Relaxed point defects in Hf3Sc4O12 (P-1)

Each is one defect in a periodic cell, named by the atoms that it adds and removes. Nearby atoms may have rearranged, and its site needn't be the most stable one. Unless it was free, the lattice is the bulk crystal's, which may come from another functional.

Hf in place of one Sc atom (Hf37O144Sc47, charge +1), relaxed in r2SCAN:
228
Lattice="-8.2294 -2.3578 11.8458 -13.3929 6.0208 0.0131 -2.101 -9.6849 -11.8679" pbc="T T T"
O -13.577 -4.105 -11.273
O -5.292 -7.333 -10.774
Sc -5.014 -9.235 -10.04
O -16.261 -3.515 -9.943
Hf -10.25 -6.069 -9.545
O -8.231 -6.75 -9.377
O -12.107 -5.209 -9.352
O -6.487 -9.281 -8.474
O -13.674 -3.242 -8.537
O -4.2 -7.796 -8.424
Hf -8.357 -8.528 -8.239
Hf -15.575 -2.491 -8.242
O -15.748 -4.972 -7.857
O -9.586 -4.989 -7.871
Sc -13.623 -5.301 -7.75
Sc -7.433 -5.296 -7.759
O -7.145 -7.196 -7.031
O -14.342 -1.188 -7.028
Sc -5.367 -8.345 -6.775
Sc -12.563 -2.312 -6.753
O -18.453 -4.382 -6.458
O -12.27 -4.368 -6.489
O -6.083 -4.381 -6.462
O -8.978 -8.869 -6.304
O -16.182 -2.844 -6.302
O -10.009 -2.833 -6.308
Hf -16.517 -4.839 -5.931
Hf -10.336 -4.84 -5.944
Hf -4.146 -4.843 -5.937
O -10.671 -6.837 -5.574
O -4.48 -6.84 -5.573
O -11.687 -0.816 -5.558
O -14.573 -5.303 -5.418
O -8.4 -5.297 -5.421
O -2.204 -5.308 -5.418
Sc -14.276 -7.361 -5.103
Sc -8.091 -7.357 -5.108
Sc -15.297 -1.342 -5.096
Sc -9.111 -1.334 -5.088
O -6.314 -8.511 -4.851
O -12.5 -8.514 -4.848
O -13.516 -2.494 -4.842
O -7.338 -2.49 -4.84
Sc -19.417 -4.386 -4.109
Sc -13.241 -4.39 -4.099
Sc -7.052 -4.388 -4.11
Sc -14.26 1.629 -4.093
O -17.271 -4.688 -4.013
O -11.094 -4.683 -4.026
O -4.901 -4.692 -4.016
O -12.11 1.331 -4.002
Hf -11.281 -7.198 -3.636
Hf -5.098 -7.189 -3.64
Hf -12.306 -1.176 -3.618
Hf -6.121 -1.176 -3.621
O -15.442 -7.91 -3.453
O -9.252 -7.913 -3.459
O -13.152 -6.428 -3.404
O -6.969 -6.424 -3.412
O -16.462 -1.891 -3.448
O -10.277 -1.891 -3.447
O -4.089 -1.889 -3.445
O -14.175 -0.41 -3.396
O -7.99 -0.405 -3.391
O -11.41 -8.97 -2.499
O -20.895 -4.437 -2.523
O -14.726 -4.437 -2.54
O -8.538 -4.432 -2.547
O -18.623 -2.946 -2.489
O -12.438 -2.95 -2.489
O -6.249 -2.949 -2.492
O -15.744 1.586 -2.53
O -9.556 1.594 -2.521
O -13.455 3.07 -2.476
Hf -9.38 -9.682 -2.327
Hf -16.591 -3.655 -2.314
Hf -10.407 -3.664 -2.315
Hf -4.219 -3.661 -2.314
Hf -11.428 2.354 -2.301
O -16.8 -6.176 -1.926
O -10.603 -6.168 -1.936
O -4.414 -6.176 -1.931
O -11.622 -0.152 -1.918
O -5.438 -0.147 -1.92
Sc -14.636 -6.472 -1.849
Sc -8.451 -6.465 -1.847
Sc -15.658 -0.451 -1.83
Sc -9.475 -0.45 -1.826
Sc -3.294 -0.45 -1.836
O -14.357 -8.365 -1.101
O -8.166 -8.365 -1.104
O -15.378 -2.352 -1.093
O -9.191 -2.35 -1.097
O -3 -2.346 -1.097
Sc -12.582 -9.518 -0.857
Sc -19.788 -3.486 -0.852
Sc -13.6 -3.503 -0.84
Sc -7.415 -3.499 -0.845
Sc -14.621 2.517 -0.832
Sc -8.437 2.521 -0.827
O -13.302 -5.564 -0.534
O -7.108 -5.555 -0.541
O -14.317 0.46 -0.525
O -8.132 0.466 -0.522
O -9.994 -10.05 -0.394
O -19.538 -5.566 -0.418
O -17.23 -4.023 -0.383
O -11.028 -4.022 -0.38
O -4.832 -4.021 -0.377
O -12.041 1.992 -0.364
O -5.86 2.003 -0.362
Hf -17.524 -6.026 -0.019
Hf -11.361 -6.017 -0.016
Hf -5.17 -6.013 -0.018
Hf -12.38 -0.009 0
Hf -6.193 0.001 0
Hf -0.03 0.002 -0.01
O -17.889 -8.015 0.371
O -11.674 -8.024 0.355
O -18.921 -1.993 0.365
O -12.717 -2.002 0.368
O -6.527 -1.997 0.363
O -13.716 4.018 0.376
O -15.619 -6.48 0.531
O -9.424 -6.472 0.512
O -16.632 -0.467 0.531
O -10.443 -0.468 0.527
O -4.255 -0.46 0.526
Sc -15.295 -8.545 0.825
Sc -9.15 -8.521 0.81
Sc -16.318 -2.521 0.832
Sc -10.135 -2.524 0.829
Sc -3.944 -2.516 0.828
Sc -11.169 3.484 0.837
O -20.755 -3.679 1.087
O -14.549 -3.676 1.085
O -8.358 -3.672 1.082
O -9.395 2.343 1.107
O -15.56 2.353 1.095
Hf -20.415 -5.556 1.783
Sc -14.255 -5.569 1.824
Sc -8.078 -5.567 1.817
Sc -9.098 0.436 1.828
Sc -15.281 0.452 1.827
O -12.111 -5.872 1.906
O -18.325 -5.82 1.902
O -19.319 0.131 1.926
O -6.946 0.146 1.919
O -13.132 0.157 1.919
Hf -12.307 -8.376 2.291
Hf -13.328 -2.359 2.304
Hf -7.14 -2.356 2.299
Hf -19.509 -2.308 2.306
Hf -14.346 3.669 2.311
O -10.279 -9.094 2.465
O -14.178 -7.609 2.521
O -8 -7.612 2.509
O -17.49 -3.055 2.482
O -11.298 -3.074 2.478
O -5.11 -3.073 2.474
O -15.195 -1.586 2.53
O -9.01 -1.592 2.531
O -2.82 -1.586 2.53
O -12.307 2.96 2.5
O -15.748 -5.615 3.384
O -9.557 -5.618 3.383
O -19.66 -4.153 3.39
O -13.458 -4.135 3.432
O -7.269 -4.131 3.43
O -16.763 0.41 3.394
O -10.577 0.403 3.398
O -14.471 1.901 3.446
O -8.289 1.873 3.449
Hf -17.59 -4.821 3.623
Hf -11.424 -4.845 3.611
Hf -18.632 1.182 3.622
Hf -12.445 1.172 3.624
O -11.621 -7.353 3.991
O -18.826 -1.334 4.013
O -12.644 -1.333 4.004
O -6.452 -1.329 4.005
Sc -9.474 -7.657 4.087
Sc -16.672 -1.621 4.098
Sc -10.495 -1.634 4.096
Sc -4.303 -1.633 4.093
O -16.389 -3.523 4.83
O -10.208 -3.532 4.827
O -17.415 2.493 4.84
O -11.223 2.496 4.838
Sc -14.609 -4.682 5.088
Sc -8.433 -4.683 5.081
Sc -15.637 1.344 5.091
Sc -9.453 1.329 5.1
O -21.517 -0.72 5.395
O -15.332 -0.71 5.398
O -9.147 -0.725 5.402
O -12.046 -5.201 5.546
O -19.247 0.821 5.556
O -13.056 0.821 5.558
Hf -19.583 -1.173 5.932
Hf -13.395 -1.177 5.925
Hf -7.209 -1.184 5.926
O -13.733 -3.174 6.29
O -7.542 -3.181 6.289
O -14.747 2.847 6.294
O -17.644 -1.637 6.454
O -11.459 -1.642 6.451
O -5.271 -1.643 6.456
Sc -11.155 -3.698 6.752
Sc -18.362 2.322 6.762
O -9.379 -4.852 7.007
O -16.584 1.177 7.021
O -14.155 -1.021 7.842
O -7.96 -1.035 7.849
Sc -16.302 -0.725 7.756
Sc -10.113 -0.73 7.752
Hf -8.164 -3.538 8.222
Hf -15.367 2.484 8.227
O -19.519 1.772 8.415
O -10.029 -2.765 8.455
O -17.233 3.262 8.48
O -11.6 -0.767 9.315
O -15.5 0.717 9.373
Hf -13.471 -0.003 9.547
O -7.464 -2.524 9.935
Sc -18.721 3.208 10.005
O -18.448 1.326 10.776
O -10.177 -1.893 11.314

Sc in place of one Hf atom (Hf35O144Sc49, charge -1), relaxed in r2SCAN:
228
Lattice="-8.2294 -2.3578 11.8458 -13.3929 6.0208 0.0131 -2.101 -9.6849 -11.8679" pbc="T T T"
Hf -15.497 -3.666 -11.829
O -13.549 -4.123 -11.327
O -5.297 -7.343 -10.783
Sc -4.99 -9.234 -10.012
O -16.276 -3.602 -9.928
Hf -10.262 -6.023 -9.55
O -8.228 -6.74 -9.375
O -12.128 -5.26 -9.325
O -6.488 -9.29 -8.458
O -4.231 -7.779 -8.447
O -13.678 -3.269 -8.437
Hf -8.347 -8.508 -8.235
Sc -15.564 -2.453 -8.244
Sc -13.623 -5.281 -7.759
Sc -7.42 -5.299 -7.759
O -15.76 -5.111 -7.816
O -9.572 -5.003 -7.848
O -7.13 -7.195 -7.025
O -14.33 -1.14 -6.988
Sc -5.319 -8.354 -6.775
Sc -12.615 -2.324 -6.773
O -6.089 -4.375 -6.451
O -18.46 -4.398 -6.449
O -12.27 -4.388 -6.434
O -8.967 -8.869 -6.303
O -9.974 -2.856 -6.291
O -16.219 -2.845 -6.274
Hf -16.507 -4.824 -5.94
Hf -10.332 -4.846 -5.93
Hf -4.147 -4.833 -5.927
O -10.667 -6.846 -5.567
O -4.486 -6.826 -5.561
O -11.676 -0.829 -5.552
O -14.58 -5.303 -5.381
O -8.392 -5.314 -5.399
O -2.22 -5.296 -5.399
Sc -14.281 -7.358 -5.102
Sc -8.074 -7.367 -5.1
Sc -15.308 -1.352 -5.119
Sc -9.114 -1.338 -5.089
O -12.501 -8.516 -4.846
O -6.3 -8.517 -4.846
O -13.525 -2.498 -4.829
O -7.335 -2.491 -4.832
Sc -19.416 -4.395 -4.103
Sc -13.228 -4.393 -4.101
Sc -7.051 -4.391 -4.104
Sc -14.257 1.626 -4.094
O -17.278 -4.703 -4.003
O -11.078 -4.694 -4.008
O -4.907 -4.68 -4.008
O -12.105 1.328 -4
Hf -11.279 -7.202 -3.631
Hf -5.091 -7.201 -3.63
Hf -12.306 -1.182 -3.625
Hf -6.117 -1.174 -3.618
O -15.438 -7.914 -3.451
O -9.248 -7.917 -3.454
O -13.147 -6.432 -3.397
O -6.96 -6.43 -3.399
O -16.458 -1.891 -3.436
O -10.269 -1.894 -3.439
O -4.088 -1.889 -3.441
O -14.17 -0.406 -3.391
O -7.986 -0.407 -3.389
O -11.409 -8.975 -2.499
O -20.907 -4.436 -2.536
O -14.72 -4.434 -2.533
O -8.53 -4.435 -2.535
O -18.619 -2.952 -2.481
O -12.428 -2.952 -2.483
O -6.247 -2.945 -2.481
O -15.742 1.586 -2.526
O -9.553 1.583 -2.526
O -13.451 3.067 -2.475
Hf -9.381 -9.691 -2.311
Hf -16.589 -3.665 -2.312
Hf -10.399 -3.666 -2.309
Hf -4.216 -3.662 -2.308
Hf -11.421 2.355 -2.299
O -16.781 -6.18 -1.918
O -10.594 -6.177 -1.927
O -4.41 -6.172 -1.927
O -11.615 -0.16 -1.918
O -5.433 -0.153 -1.913
Sc -14.636 -6.471 -1.836
Sc -8.447 -6.475 -1.839
Sc -15.653 -0.452 -1.833
Sc -9.467 -0.452 -1.825
Sc -3.283 -0.447 -1.823
O -14.357 -8.37 -1.105
O -8.161 -8.371 -1.105
O -15.368 -2.346 -1.089
O -9.182 -2.35 -1.09
O -2.999 -2.347 -1.093
Sc -12.579 -9.523 -0.852
Sc -19.782 -3.506 -0.836
Sc -13.596 -3.502 -0.839
Sc -7.408 -3.504 -0.837
Sc -14.616 2.516 -0.828
Sc -8.427 2.515 -0.827
O -19.466 -5.558 -0.552
O -13.29 -5.556 -0.536
O -7.101 -5.561 -0.536
O -14.306 0.459 -0.525
O -8.12 0.458 -0.523
O -9.993 -10.046 -0.372
O -17.198 -4.022 -0.371
O -11.014 -4.023 -0.376
O -4.833 -4.022 -0.375
O -12.025 1.99 -0.365
O -5.858 1.999 -0.36
Hf -17.541 -6.02 -0.002
Hf -11.354 -6.025 -0.008
Hf -18.556 0.001 0.006
Hf -12.37 -0.003 0.002
Hf -6.18 0 0.009
O -11.709 -8.014 0.341
O -17.876 -8.02 0.361
O -18.89 -1.999 0.37
O -12.702 -2.002 0.368
O -6.524 -1.997 0.37
O -13.711 4.01 0.358
O -15.601 -6.482 0.522
O -9.414 -6.481 0.516
O -16.622 -0.461 0.536
O -10.433 -0.465 0.53
O -4.244 -0.461 0.532
Sc -15.291 -8.541 0.825
Sc -9.104 -8.537 0.832
Sc -16.312 -2.516 0.836
Sc -10.13 -2.521 0.835
Sc -3.944 -2.518 0.836
Sc -11.147 3.503 0.841
O -20.72 -3.676 1.093
O -14.539 -3.672 1.089
O -8.354 -3.672 1.087
O -9.371 2.342 1.097
O -15.559 2.352 1.093
Sc -14.255 -5.572 1.825
Sc -8.071 -5.571 1.823
Sc -9.088 0.448 1.837
Sc -15.272 0.457 1.839
O -18.3 -5.869 1.916
O -12.106 -5.85 1.904
Sc -20.467 -5.571 1.862
O -13.123 0.143 1.922
O -19.311 0.158 1.921
O -6.939 0.152 1.927
Hf -12.296 -8.391 2.297
Hf -19.506 -2.362 2.306
Hf -13.322 -2.357 2.304
Hf -7.136 -2.36 2.307
Hf -14.34 3.693 2.308
O -10.278 -9.01 2.457
O -14.174 -7.605 2.518
O -7.971 -7.599 2.518
O -17.473 -3.071 2.483
O -11.292 -3.07 2.483
O -5.113 -3.078 2.479
O -15.189 -1.585 2.537
O -9.005 -1.589 2.534
O -2.838 -1.608 2.537
O -12.312 2.941 2.473
O -15.741 -5.613 3.39
O -9.554 -5.611 3.384
O -13.454 -4.128 3.44
O -7.269 -4.132 3.44
O -16.762 0.405 3.398
O -10.579 0.405 3.396
O -14.478 1.878 3.436
O -19.633 -4.122 3.451
O -8.286 1.887 3.451
Hf -11.424 -4.85 3.618
Hf -17.61 -4.845 3.618
Hf -18.631 1.172 3.63
Hf -12.449 1.189 3.621
O -11.639 -7.324 3.996
O -18.822 -1.328 4.007
O -12.639 -1.339 4.011
O -6.459 -1.34 4.011
Sc -9.486 -7.668 4.071
Sc -16.675 -1.628 4.1
Sc -10.491 -1.631 4.098
Sc -4.309 -1.637 4.101
O -16.391 -3.525 4.833
O -10.208 -3.528 4.834
O -17.415 2.486 4.846
O -11.229 2.493 4.841
Sc -14.618 -4.679 5.087
Sc -8.433 -4.686 5.087
Sc -15.63 1.347 5.097
Sc -9.46 1.341 5.094
O -21.523 -0.717 5.403
O -15.332 -0.714 5.402
O -9.147 -0.716 5.401
O -12.047 -5.19 5.557
O -19.25 0.815 5.565
O -13.061 0.82 5.559
Hf -19.59 -1.188 5.924
Hf -13.396 -1.176 5.927
Hf -7.21 -1.181 5.929
O -13.735 -3.173 6.293
O -7.547 -3.179 6.296
O -14.75 2.841 6.311
O -17.646 -1.639 6.453
O -11.458 -1.639 6.453
O -5.277 -1.645 6.458
Sc -11.151 -3.694 6.759
Sc -18.36 2.32 6.771
O -9.38 -4.85 7.013
O -16.587 1.168 7.024
O -14.151 -1.026 7.847
O -7.965 -1.026 7.847
Sc -16.3 -0.727 7.754
Sc -10.112 -0.726 7.756
Hf -8.159 -3.534 8.234
Hf -15.367 2.496 8.236
O -19.524 1.769 8.417
O -10.029 -2.763 8.457
O -17.24 3.252 8.467
O -11.602 -0.771 9.316
O -15.498 0.712 9.371
Hf -13.47 0.001 9.55
O -7.476 -2.508 9.935
Sc -18.722 3.214 10.034
O -18.43 1.314 10.762
O -10.16 -1.892 11.313
